Relaxed structures from a DFT study of an ordered monolayer of the alcohol C4H10O (R-OH → RO* + H*, R = butyl, H* on a surface anion) on bare anatase TiO2(101)

They can include metastable forms, forms that only their symmetry keeps from distorting, and reference structures, such as a clean host or a free molecule. Many lattices were held, and may come from another functional. Learned potentials proposed many of the starting structures, and made any amorphous part.

A slab (8 C, 20 H, 34 O and 16 Ti atoms), relaxed in rev-vdW-DF2 with the first 12 atoms held:
78
Lattice="1.8875 5.1237 0 -7.5501 0 0 0 0 36" pbc="T T F"
O -3.777 1.525 1
O -0.002 1.525 1
O -5.664 3.627 1.66
O -1.889 3.627 1.66
Ti -3.776 3.12 1.879
Ti -0.001 3.12 1.879
Ti -3.777 0.345 2.408
Ti -0.002 0.345 2.408
O -3.777 5.083 2.402
O -0.002 5.083 2.402
O -3.776 2.171 3.378
O -0.001 2.171 3.378
O -5.663 5.034 4.483
O -1.886 5.035 4.476
Ti 0.002 1.643 5.315
Ti -3.771 1.656 5.333
O -5.662 2.069 5.396
O -1.883 2.067 5.395
O -3.772 3.563 5.981
O 0.002 3.568 5.982
Ti -5.664 3.92 6.094
Ti -1.882 3.941 6.059
O -3.774 0.63 6.889
O 0.015 0.634 6.89
O -1.889 3.549 8.031
O -5.662 3.55 8.052
Ti -3.767 0.23 8.843
Ti 0.008 0.222 8.796
O -5.655 0.625 8.949
O -1.877 0.619 8.926
O -3.77 2.098 9.546
O 0.007 2.109 9.539
Ti -1.875 2.496 9.617
Ti -5.66 2.455 9.723
O -5.62 4.324 10.421
O -1.872 4.298 10.418
O -1.899 2.101 11.569
O -5.684 2.151 11.647
Ti -5.661 3.994 12.295
Ti -1.854 3.939 12.394
O 0.025 4.317 12.445
O -3.742 4.352 12.487
O 0.007 0.701 13.124
O -3.735 0.682 13.155
Ti -1.844 1.177 13.171
Ti -5.62 1.01 13.344
O -1.791 2.841 13.966
O -5.562 2.933 14.012
H -4.997 3.305 14.718
H -0.515 4.277 14.846
O -5.73 0.484 15.121
O -0.066 5.121 15.11
H -3.546 1.052 15.966
H 0.288 1.604 15.952
C -2.628 0.528 16.281
C -6.361 1.032 16.257
H -1.93 1.261 16.715
H -5.67 1.756 16.747
H -1.841 3.887 16.805
H -5.644 4.438 16.804
C -1.065 4.534 17.259
C -4.85 5.062 17.253
H -0.167 3.904 17.395
H -3.975 4.406 17.403
H -0.529 1.158 18.437
H -4.298 0.59 18.479
C -7.203 0.503 18.597
C -1.541 5.049 18.618
H -6.414 1.159 19.012
H -2.639 0.55 19.072
H -2.682 3.263 19.137
H 1.129 3.851 19.218
C -1.903 3.91 19.573
C -5.66 4.54 19.616
H -1.027 3.275 19.781
H -4.774 3.939 19.868
H -2.278 4.289 20.536
H 1.498 4.968 20.552

A slab (8 C, 20 H, 34 O and 16 Ti atoms), relaxed in rev-vdW-DF2 with the first 12 atoms held:
78
Lattice="1.8875 5.1237 0 -7.5501 0 0 0 0 36" pbc="T T F"
O -3.777 1.525 1
O -0.002 1.525 1
O -5.664 3.627 1.66
O -1.889 3.627 1.66
Ti -3.776 3.12 1.879
Ti -0.001 3.12 1.879
Ti -3.777 0.345 2.408
Ti -0.002 0.345 2.408
O -3.777 5.083 2.402
O -0.002 5.083 2.402
O -3.776 2.171 3.378
O -0.001 2.171 3.378
O -5.662 5.035 4.469
O -1.887 5.033 4.486
Ti -3.773 1.633 5.32
Ti 0 1.662 5.336
O -5.66 2.062 5.396
O -1.889 2.067 5.397
O -3.775 3.57 5.975
O 0.002 3.559 5.98
Ti -5.656 3.942 6.033
Ti -1.893 3.918 6.103
O -3.761 0.63 6.899
O -0.015 0.622 6.886
O -5.653 3.543 8.012
O -1.891 3.536 8.053
Ti -3.774 0.179 8.81
Ti -0.002 0.226 8.843
O -5.659 0.601 8.914
O -1.893 0.584 8.974
O -0.002 2.091 9.493
O -3.774 2.087 9.553
Ti -5.649 2.489 9.556
Ti -1.894 2.419 9.755
O -5.658 4.271 10.422
O -1.909 4.287 10.445
O -5.726 2.053 11.512
O -1.827 2.087 11.643
Ti -1.891 3.907 12.325
Ti -5.673 3.913 12.409
O -3.786 4.254 12.459
O -0.007 4.314 12.507
Ti -5.673 1.107 13.026
O -3.828 0.621 13.205
O 0.032 0.578 13.28
Ti -1.906 0.96 13.487
O -5.633 2.729 13.921
O -1.944 2.843 14.021
H -2.564 3.106 14.786
H -4.528 3.216 15.059
O -1.956 0.378 15.178
O -3.807 3.497 15.705
H 0.848 3.78 15.79
C 0.08 4.489 16.15
H -0.874 3.935 16.211
H -3.881 1.741 16.848
H -6.913 0.267 16.943
H -0.368 1.705 16.85
C -4.038 2.831 16.965
H -5.092 2.989 17.26
C -0.168 0.811 17.468
C 0.459 5.068 17.507
H -2.067 3.142 17.783
H -2.274 0.529 17.912
C -3.111 3.416 18.017
H -3.167 4.519 17.952
H 0.606 4.218 18.202
H -6.347 1.831 18.841
C 0.287 1.22 18.867
H -0.49 1.804 19.386
C -3.45 2.972 19.441
H -7.052 0.335 19.491
H -3.309 1.879 19.538
H -4.522 3.158 19.638
H -1.532 3.547 20.319
C -2.61 3.701 20.49
H -2.796 4.788 20.454
H -2.842 3.353 21.508

A slab (8 C, 20 H, 34 O and 16 Ti atoms), relaxed in rev-vdW-DF2 with the first 12 atoms held:
78
Lattice="1.8875 5.1237 0 -7.5501 0 0 0 0 36" pbc="T T F"
O -3.777 1.525 1
O -0.002 1.525 1
O -5.664 3.627 1.66
O -1.889 3.627 1.66
Ti -3.776 3.12 1.879
Ti -0.001 3.12 1.879
Ti -3.777 0.345 2.408
Ti -0.002 0.345 2.408
O -3.777 5.083 2.402
O -0.002 5.083 2.402
O -3.776 2.171 3.378
O -0.001 2.171 3.378
O -5.66 5.037 4.486
O -1.886 5.037 4.487
Ti -3.772 1.648 5.314
Ti 0.002 1.648 5.314
O -5.66 2.073 5.398
O -1.886 2.072 5.399
O -3.772 3.569 5.989
O 0.003 3.568 5.989
Ti -5.66 3.922 6.103
Ti -1.885 3.922 6.104
O -3.776 0.646 6.892
O -0.002 0.646 6.892
O -5.657 3.574 8.061
O -1.879 3.574 8.061
Ti -3.774 0.258 8.795
Ti 0.001 0.256 8.794
O -5.663 0.656 8.946
O -1.888 0.656 8.947
O -3.773 2.127 9.568
O 0.002 2.128 9.569
Ti -5.663 2.481 9.735
Ti -1.887 2.481 9.734
O -5.681 4.362 10.421
O -1.906 4.362 10.421
O -5.643 2.205 11.656
O -1.869 2.205 11.656
Ti -5.678 4.036 12.285
Ti -1.903 4.037 12.284
O -3.789 4.397 12.478
O -0.013 4.398 12.478
O -3.784 0.763 13.122
O -0.009 0.763 13.123
Ti -5.647 1.059 13.395
Ti -1.871 1.06 13.395
O -5.729 2.986 14.033
O -1.953 2.986 14.032
H -2.6 3.298 14.695
H 1.171 3.298 14.692
O -5.672 0.451 15.119
O -1.898 0.452 15.118
H -5.329 4.784 16.22
H -1.553 4.784 16.221
C -6.312 0.286 16.357
C -2.536 0.287 16.357
H -3.73 2.081 16.417
H 0.046 2.081 16.419
C -6.698 1.612 17.014
C -2.924 1.612 17.013
H -5.829 2.292 16.981
H -2.055 2.293 16.98
H -3.738 4.854 17.03
H 0.039 4.856 17.03
H -4.217 0.702 18.489
H -0.442 0.699 18.488
C -3.375 1.416 18.463
C 0.4 1.414 18.464
H -4.597 3.218 18.611
H -0.821 3.216 18.611
H -6.336 0.935 19.037
H -2.56 0.937 19.036
C -3.784 2.715 19.156
C -0.01 2.712 19.158
H -2.939 3.42 19.212
H 0.835 3.417 19.217
H -4.133 2.532 20.185
H -0.362 2.527 20.185

A slab (8 C, 20 H, 50 O and 24 Ti atoms), relaxed in rev-vdW-DF2 with the first 18 atoms held:
102
Lattice="-5.6626 -5.1237 0 5.6626 -5.1237 0 0 0 36" pbc="T T F"
O -0.002 -8.722 1
O -1.889 -3.598 1
O 1.886 -3.598 1
O -1.889 -6.62 1.66
O 1.886 -6.62 1.66
O -0.002 -1.496 1.66
Ti -0.001 -7.128 1.879
Ti -1.889 -2.004 1.879
Ti 1.886 -2.004 1.879
Ti -0.002 -9.903 2.408
O -3.777 -5.164 2.402
O -0.002 -5.164 2.402
O 3.773 -5.164 2.402
Ti -1.89 -4.779 2.408
Ti 1.885 -4.779 2.408
O -0.001 -8.077 3.378
O -1.889 -2.953 3.378
O 1.886 -2.953 3.378
O -1.889 -5.208 4.469
O 1.888 -5.213 4.477
O -0.004 -0.09 4.477
Ti -0.001 -8.595 5.338
Ti -1.889 -3.456 5.335
Ti 1.884 -3.47 5.335
O -1.89 -8.179 5.394
O 1.886 -8.176 5.393
O -0.001 -3.051 5.394
O -3.777 -6.679 5.974
O -0.002 -6.68 5.972
O 3.773 -6.679 5.983
Ti -1.889 -6.298 6.03
Ti 1.883 -6.303 6.057
Ti 0.002 -1.176 6.059
O 0.004 -9.626 6.891
O -1.889 -4.495 6.884
O 1.877 -4.502 6.891
O -1.887 -6.705 8.001
O 1.885 -6.717 8.035
O -0.001 -1.592 8.037
Ti -1.89 -4.898 8.844
Ti -0.001 -10.055 8.865
Ti 1.882 -4.927 8.851
O -3.779 -4.527 8.935
O -0.002 -4.53 8.94
O 3.772 -4.525 8.908
O -0.001 -8.158 9.515
Ti -1.89 -7.759 9.541
O -1.89 -3.041 9.536
O 1.885 -3.036 9.517
Ti 1.878 -7.769 9.627
Ti 0.003 -2.639 9.629
O -1.903 -5.986 10.403
O 1.9 -5.982 10.431
O -0.018 -0.856 10.439
O -1.87 -8.207 11.501
O 1.872 -8.217 11.586
O 0.015 -3.092 11.578
Ti 1.891 -6.367 12.43
Ti -1.904 -6.325 12.395
O -0.005 -5.97 12.436
O -3.796 -5.961 12.453
O 3.778 -5.994 12.489
Ti 0.002 -1.272 12.473
Ti 3.774 -3.995 13.027
O -1.902 -4.506 13.181
O 1.918 -4.519 13.227
Ti -3.805 -4.009 13.197
Ti 0 -4.048 13.164
O -0.03 -9.657 13.307
O -1.924 -7.487 13.904
O 1.789 -7.454 13.968
O 0.02 -2.398 13.969
H 0.379 -6.08 14.877
H -3.019 -5.769 15.083
O 0.047 -5.184 15.121
O -3.569 -4.962 15.216
H 0.075 -8.516 15.606
H 0.302 -0.829 15.619
H 1.355 -3.78 15.918
C -4.669 -5.26 16.126
C 0.823 -4.687 16.254
H -1.719 -3.546 16.254
C 0.285 -9.1 16.517
H 1.572 -5.453 16.517
H 3.991 -4.886 16.57
H -1.979 -7.503 16.72
H -0.568 -2.356 16.858
H -4.244 -5.766 17.013
C -1.112 -3.274 17.133
H 0.942 -8.482 17.154
C 4.627 -4.269 17.234
C -0.099 -4.384 17.422
C -1.779 -8.114 17.617
H -0.626 -5.31 17.711
H 2.928 -7.304 18.105
H 4.81 -4.883 18.136
H 2.922 -3.209 18.108
H -1.18 -7.506 18.315
H 0.533 -4.098 18.286
C -2.025 -2.995 18.325
H -2.615 -3.888 18.594
H -1.446 -2.701 19.217

A slab (8 C, 20 H, 50 O and 24 Ti atoms), relaxed in rev-vdW-DF2 with the first 18 atoms held:
102
Lattice="-9.4376 5.1237 0 -1.8875 -5.1237 0 0 0 36" pbc="T T F"
O -1.889 -3.598 1
O -7.552 1.525 1
O -3.777 1.525 1
O -7.552 -1.496 1.66
O -3.777 -1.496 1.66
O -9.44 3.627 1.66
Ti -5.664 -2.004 1.879
Ti -1.889 -2.004 1.879
Ti -7.551 3.12 1.879
Ti -1.89 -4.779 2.408
O -9.439 -0.04 2.402
O -5.664 -0.04 2.402
O -1.889 -0.04 2.402
Ti -7.552 0.345 2.408
Ti -3.777 0.345 2.408
O -5.664 -2.953 3.378
O -1.889 -2.953 3.378
O -7.552 2.171 3.378
O -7.55 -0.094 4.476
O -3.777 -0.093 4.48
O -9.437 5.035 4.467
Ti -1.89 -3.462 5.336
Ti -7.548 1.645 5.337
Ti -3.776 1.645 5.338
O -3.778 -3.061 5.397
O -9.436 2.066 5.391
O -5.663 2.062 5.396
O -5.663 -1.564 5.981
O -1.889 -1.561 5.976
O -7.549 3.562 5.978
Ti -9.434 3.944 6.028
Ti -7.55 -1.187 6.057
Ti -3.78 -1.186 6.061
O -1.892 -4.504 6.883
O -7.546 0.612 6.891
O -3.777 0.614 6.897
O -7.539 -1.606 8.035
O -3.779 -1.606 8.039
O -9.441 3.533 8.002
Ti -1.89 -4.914 8.848
Ti -7.545 0.177 8.858
Ti -3.777 0.181 8.86
O -9.435 0.588 8.908
O -5.662 0.575 8.945
O -1.89 0.582 8.937
O -5.664 -3.057 9.548
O -1.887 -3.047 9.516
O -7.546 2.076 9.502
Ti -9.428 2.479 9.542
Ti -3.781 -2.661 9.631
Ti -5.665 2.463 9.628
O -7.565 -0.876 10.436
O -3.777 -0.877 10.438
O -9.427 4.254 10.409
O -9.417 2.029 11.496
O -3.767 -3.108 11.589
O -5.685 2.01 11.584
Ti -7.546 -1.274 12.448
Ti -3.777 -1.253 12.437
Ti -9.448 3.885 12.419
O -9.438 -0.891 12.495
O -5.667 -0.861 12.46
O -1.893 -0.864 12.461
Ti -9.438 1.101 13.013
O -1.869 -4.535 13.192
Ti -3.778 -4.028 13.196
O -7.579 0.597 13.239
Ti -5.668 1.08 13.186
O -3.777 0.585 13.264
O -9.504 2.715 13.906
O -3.816 -2.359 13.975
O -5.607 2.745 13.964
H -5.523 -0.938 14.986
H -1.509 -0.905 14.997
O -5.746 -0.005 15.216
O -1.672 0.048 15.175
H -7.753 -0.506 15.54
H -7.344 2.028 15.533
H -3.582 0.262 15.999
C -6.928 -0.009 16.076
H -4.025 -2.802 16.318
C -2.534 0.219 16.337
C -7.293 1.415 16.447
H -9.421 1.035 16.525
H -9.091 3.53 16.574
H -2.405 -0.661 16.989
H -6.688 -0.609 16.973
C -4.031 -3.625 17.055
H -6.498 1.854 17.08
C -8.642 1.487 17.168
H -2.998 -3.719 17.439
C -9.033 2.928 17.496
H -4.137 1.878 17.796
H -10.012 2.976 18.002
H -8.614 0.881 18.093
C -4.995 -3.293 18.197
H -4.687 -1.134 18.166
H -8.291 3.402 18.16
C -4.65 -1.971 18.883
H -3.105 1.014 18.941
H -3.633 -1.997 19.307
H -5.348 -1.742 19.703

A slab (8 C, 20 H, 50 O and 24 Ti atoms), relaxed in rev-vdW-DF2 with the first 18 atoms held:
102
Lattice="-9.4376 5.1237 0 -1.8875 -5.1237 0 0 0 36" pbc="T T F"
O -1.889 -3.598 1
O -7.552 1.525 1
O -3.777 1.525 1
O -7.552 -1.496 1.66
O -3.777 -1.496 1.66
O -9.44 3.627 1.66
Ti -5.664 -2.004 1.879
Ti -1.889 -2.004 1.879
Ti -7.551 3.12 1.879
Ti -1.89 -4.779 2.408
O -9.439 -0.04 2.402
O -5.664 -0.04 2.402
O -1.889 -0.04 2.402
Ti -7.552 0.345 2.408
Ti -3.777 0.345 2.408
O -5.664 -2.953 3.378
O -1.889 -2.953 3.378
O -7.552 2.171 3.378
O -7.552 -0.094 4.486
O -3.778 -0.092 4.481
O -9.437 5.036 4.466
Ti -1.889 -3.459 5.337
Ti -7.551 1.637 5.32
Ti -3.777 1.648 5.334
O -3.778 -3.057 5.396
O -9.434 2.066 5.391
O -5.665 2.064 5.398
O -5.665 -1.563 5.982
O -1.889 -1.56 5.977
O -7.548 3.566 5.98
Ti -9.431 3.947 6.032
Ti -7.553 -1.204 6.092
Ti -3.781 -1.187 6.066
O -1.889 -4.498 6.88
O -7.535 0.623 6.895
O -3.781 0.624 6.897
O -3.789 -1.59 8.036
O -9.436 3.546 8.002
O -7.54 -1.591 8.063
Ti -1.882 -4.9 8.85
Ti -7.544 0.194 8.808
Ti -3.771 0.208 8.85
O -9.425 0.602 8.91
O -1.89 0.599 8.934
O -5.661 0.606 8.965
O -1.885 -3.03 9.494
O -7.545 2.098 9.525
O -5.663 -3.046 9.576
Ti -3.774 -2.646 9.633
Ti -9.42 2.5 9.55
Ti -5.668 2.436 9.734
O -3.782 -0.853 10.424
O -7.531 -0.82 10.446
O -9.415 4.273 10.406
O -9.47 2.044 11.498
O -3.724 -3.059 11.585
O -5.707 2.109 11.667
Ti -7.555 -1.205 12.319
Ti -3.729 -1.187 12.407
O -1.867 -0.804 12.417
Ti -9.449 3.893 12.438
O -9.441 -0.868 12.459
O -5.653 -0.794 12.492
Ti -9.45 1.108 13.016
Ti -3.76 -3.962 13.206
O -7.6 0.621 13.23
O -3.735 0.66 13.186
O -1.864 -4.544 13.293
Ti -5.692 0.948 13.408
O -9.469 2.722 13.899
O -3.69 -2.28 13.961
O -5.563 2.866 14.04
H -6.93 -1.893 14.782
H -2.603 -0.654 15.032
O -2.049 0.146 15.206
O -5.661 0.4 15.152
H -1.812 -3.533 15.616
H -9.76 4.16 15.574
C -0.957 -0.234 16.099
H -4.084 1.35 16.087
C -5.023 0.823 16.343
C -2.032 -4.143 16.509
H -9.624 -0.145 16.472
H -4.196 -1.139 16.646
H -8.922 2.25 16.613
H -5.693 1.535 16.868
H -1.408 -0.726 16.979
H -6.664 -1.304 17.123
H -2.611 -3.502 17.201
C -4.717 -0.368 17.247
C -10.154 0.539 17.163
C -9.232 1.706 17.519
C -5.952 -0.98 17.905
H -4.01 -0.036 18.03
H -8.322 1.352 18.028
H -10.372 -0.057 18.069
H -9.734 2.421 18.192
H -5.046 -2.93 18.26
H -6.476 -0.201 18.488
C -5.598 -2.154 18.817
H -6.494 -2.622 19.253
H -4.953 -1.824 19.648

A slab (4 C, 10 H, 33 O and 16 Ti atoms), relaxed in rev-vdW-DF2 with the first 12 atoms held:
63
Lattice="1.8875 5.1237 0 -7.5501 0 0 0 0 36" pbc="T T F"
O -3.777 1.525 1
O -0.002 1.525 1
O -5.664 3.627 1.66
O -1.889 3.627 1.66
Ti -3.776 3.12 1.879
Ti -0.001 3.12 1.879
Ti -3.777 0.345 2.408
Ti -0.002 0.345 2.408
O -3.777 5.083 2.402
O -0.002 5.083 2.402
O -3.776 2.171 3.378
O -0.001 2.171 3.378
O -5.661 5.034 4.468
O -1.886 5.032 4.477
Ti -3.771 1.647 5.338
Ti 0 1.662 5.338
O -5.66 2.065 5.392
O -1.887 2.065 5.393
O -3.772 3.565 5.979
O 0.002 3.563 5.976
Ti -5.658 3.947 6.029
Ti -1.888 3.943 6.057
O -3.767 0.611 6.893
O -0.004 0.615 6.886
O -5.66 3.523 8.006
O -1.883 3.513 8.035
Ti -3.769 0.168 8.867
Ti -0.001 0.196 8.855
O -5.658 0.578 8.912
O -1.886 0.567 8.942
O -3.769 2.065 9.522
O 0.002 2.067 9.515
Ti -5.654 2.471 9.546
Ti -1.89 2.462 9.625
O -5.652 4.235 10.418
O -1.896 4.233 10.44
O -5.662 1.996 11.504
O -1.875 1.983 11.583
Ti -5.661 3.843 12.437
Ti -1.879 3.809 12.478
O -3.771 4.208 12.474
O -0.001 4.228 12.466
Ti -5.66 1.061 13.018
Ti -1.9 1.035 13.172
O 0.024 0.535 13.253
O -3.799 0.556 13.254
O -5.684 2.677 13.915
O -1.889 2.695 13.967
O -1.832 0.089 15.201
H 0.831 4.618 15.269
H -3.855 1.759 15.738
H -2.355 4.374 15.701
H -6.255 0.841 15.909
H -1.475 1.729 16.447
C -2.071 0.799 16.451
C -3.554 1.103 16.574
C -2.543 4.972 16.608
C -5.923 0.168 16.72
H -4.64 4.369 16.668
H -1.73 0.15 17.276
H -3.692 1.694 17.5
H -2.239 4.337 17.463
H -6.158 0.676 17.671

A slab (4 C, 10 H, 33 O and 16 Ti atoms), relaxed in rev-vdW-DF2 with the first 12 atoms held:
63
Lattice="1.8875 5.1237 0 -7.5501 0 0 0 0 36" pbc="T T F"
O -3.777 1.525 1
O -0.002 1.525 1
O -5.664 3.627 1.66
O -1.889 3.627 1.66
Ti -3.776 3.12 1.879
Ti -0.001 3.12 1.879
Ti -3.777 0.345 2.408
Ti -0.002 0.345 2.408
O -3.777 5.083 2.402
O -0.002 5.083 2.402
O -3.776 2.171 3.378
O -0.001 2.171 3.378
O -5.662 5.033 4.477
O -1.886 5.035 4.47
Ti -3.773 1.66 5.339
Ti 0.002 1.651 5.336
O -5.662 2.067 5.393
O -1.884 2.066 5.393
O -3.774 3.564 5.979
O 0.002 3.566 5.977
Ti -1.884 3.95 6.036
Ti -5.663 3.941 6.055
O -3.777 0.617 6.886
O 0.008 0.615 6.894
O -5.665 3.517 8.034
O -1.882 3.529 8.014
Ti -3.77 0.197 8.865
Ti 0.004 0.181 8.854
O -5.661 0.573 8.941
O -1.88 0.586 8.917
O -3.773 2.076 9.51
O 0.004 2.068 9.531
Ti -5.662 2.46 9.621
Ti -1.88 2.482 9.565
O -5.663 4.239 10.435
O -1.868 4.249 10.426
O -1.917 2.013 11.516
O -5.642 2.001 11.586
Ti -5.646 3.846 12.428
Ti -1.885 3.852 12.472
O 0.011 4.211 12.491
O -3.764 4.257 12.475
Ti -1.879 1.071 13.031
O -0.012 0.596 13.174
Ti -5.641 1.071 13.189
O -3.749 0.552 13.278
O -1.888 2.682 13.922
O -5.584 2.744 13.975
H -4.397 4.284 15.048
O -5.869 0.043 15.194
H 0.666 4.39 15.236
H -1.683 0.888 15.842
H -6.884 1.698 15.909
C 0.494 4.987 16.149
C -6.513 0.738 16.305
H -1.555 4.262 16.316
C -0.653 4.358 16.94
H -5.714 0.948 17.036
C 1.796 5.076 16.956
H -5.394 4.061 17.216
H -0.383 3.349 17.295
H -0.902 4.964 17.827
H -0.304 0.451 17.921

A slab (4 C, 10 H, 33 O and 16 Ti atoms), relaxed in rev-vdW-DF2 with the first 12 atoms held:
63
Lattice="1.8875 5.1237 0 -7.5501 0 0 0 0 36" pbc="T T F"
O -3.777 1.525 1
O -0.002 1.525 1
O -5.664 3.627 1.66
O -1.889 3.627 1.66
Ti -3.776 3.12 1.879
Ti -0.001 3.12 1.879
Ti -3.777 0.345 2.408
Ti -0.002 0.345 2.408
O -3.777 5.083 2.402
O -0.002 5.083 2.402
O -3.776 2.171 3.378
O -0.001 2.171 3.378
O -5.663 5.032 4.478
O -1.885 5.035 4.468
Ti 0.003 1.647 5.338
Ti -3.774 1.659 5.338
O -5.663 2.065 5.394
O -1.884 2.063 5.394
O -3.773 3.563 5.973
O 0.003 3.565 5.979
Ti -1.884 3.947 6.031
Ti -5.663 3.94 6.058
O -3.782 0.617 6.885
O 0.01 0.611 6.895
O -5.656 3.513 8.037
O -1.889 3.527 8.004
Ti -3.776 0.196 8.858
Ti 0.005 0.172 8.86
O -5.662 0.566 8.949
O -1.883 0.579 8.91
O -3.776 2.069 9.52
O 0.006 2.069 9.506
Ti -1.88 2.472 9.546
Ti -5.667 2.461 9.629
O -5.674 4.235 10.443
O -1.87 4.24 10.414
O -1.871 2.002 11.49
O -5.679 1.992 11.594
Ti -1.892 3.847 12.44
Ti -5.656 3.825 12.456
O -3.776 4.234 12.463
O 0.008 4.191 12.504
Ti -1.882 1.064 13.003
O -3.75 0.56 13.188
O -0.018 0.568 13.22
Ti -5.654 1.056 13.193
O -1.931 2.671 13.894
O -5.576 2.71 13.993
H -4.023 4.095 14.905
O -3.766 5.023 15.115
H -0.403 1.377 15.561
H -0.42 4.854 15.832
H -2.814 1.385 16.263
C -5.833 0.136 16.533
C -2.145 0.558 16.548
H -5.711 4.047 16.514
C -0.683 1.003 16.559
H -5.538 1.185 16.694
C -5.384 5.005 16.965
H -3.234 4.612 17.076
H -0.553 1.859 17.246
H -2.46 0.188 17.539
H -5.407 4.856 18.06
